Relaxed point defects in KBiPb2Se4 (C2/m)

Each is one defect in a periodic cell, named by the atoms that it adds and removes. Nearby atoms may have rearranged, and its site needn't be the most stable one. Unless it was free, the lattice is the bulk crystal's, which may come from another functional.

One Pb vacancy (Bi8K8Pb15Se32), relaxed in r2SCAN+rVV10:
63
Lattice="1.6384 8.57 -7.762 1.6384 -8.57 -7.762 -11.0646 0 -15.1781" pbc="T T T"
Se -6.536 -0.277 -26.821
Bi -8.551 2.151 -26.546
Se -6.809 -1.471 -24.768
Se -7.399 2.293 -24.081
K -9.338 0.024 -22.952
K -9.349 -4.232 -22.94
K -9.31 -8.541 -22.799
Se -4.358 0.002 -21.819
Pb -6.206 2.148 -21.088
Pb -6.2 -2.119 -21.002
Se -8.358 -4.273 -19.866
Se -8.375 0.009 -19.881
Se -8.413 4.281 -19.942
Bi -3.027 -0.002 -19.356
Bi -10.208 -2.145 -19.044
Se -4.986 -2.137 -18.469
Se -4.865 6.366 -18.462
Se -4.918 -6.408 -18.428
Se -4.977 2.239 -18.423
Pb -0.002 -2.124 -17.414
Pb -7.019 4.34 -17.418
Pb 0.057 2.106 -17.33
Pb -7.139 -4.316 -17.173
Pb -7.105 0.042 -17.213
Se -1.82 -4.29 -16.598
Se -1.799 4.298 -16.603
Se -1.759 -0.023 -16.516
Se -8.94 2.214 -16.46
Se -8.933 -2.089 -16.425
K -3.969 -6.458 -15.385
K -3.926 -2.138 -15.39
K -3.907 2.146 -15.378
K -3.987 6.424 -15.389
Se 1.2 2.159 -14.376
Se 1.11 -2.112 -14.332
Se -6.034 -4.262 -14.139
Se -6.006 0.012 -14.124
Se -6.124 4.217 -14.126
Pb -0.668 0.079 -13.561
Pb -0.569 4.272 -13.556
Pb -0.706 -4.341 -13.517
Pb -7.817 -2.159 -13.287
Pb -7.819 2.126 -13.24
Se -2.807 -6.49 -12.36
Se -2.817 -2.104 -12.336
Se -2.847 2.154 -12.317
Se -2.865 6.467 -12.344
Bi 2.314 -2.208 -11.711
Bi -4.683 -4.247 -11.481
Bi -4.662 0.003 -11.492
Bi -4.74 4.21 -11.467
Se 0.546 -4.329 -10.799
Se 0.593 0.02 -10.788
Se 0.614 4.248 -10.841
Pb -1.598 -2.129 -9.617
Pb -1.587 2.123 -9.597
Se -3.433 -0.006 -8.814
K 1.574 4.381 -7.782
Se -0.414 -2.137 -6.566
Se -0.485 2.149 -6.564
Pb -2.298 0 -5.697
Bi 0.808 2.115 -3.848
Se -1.028 -0.01 -2.994
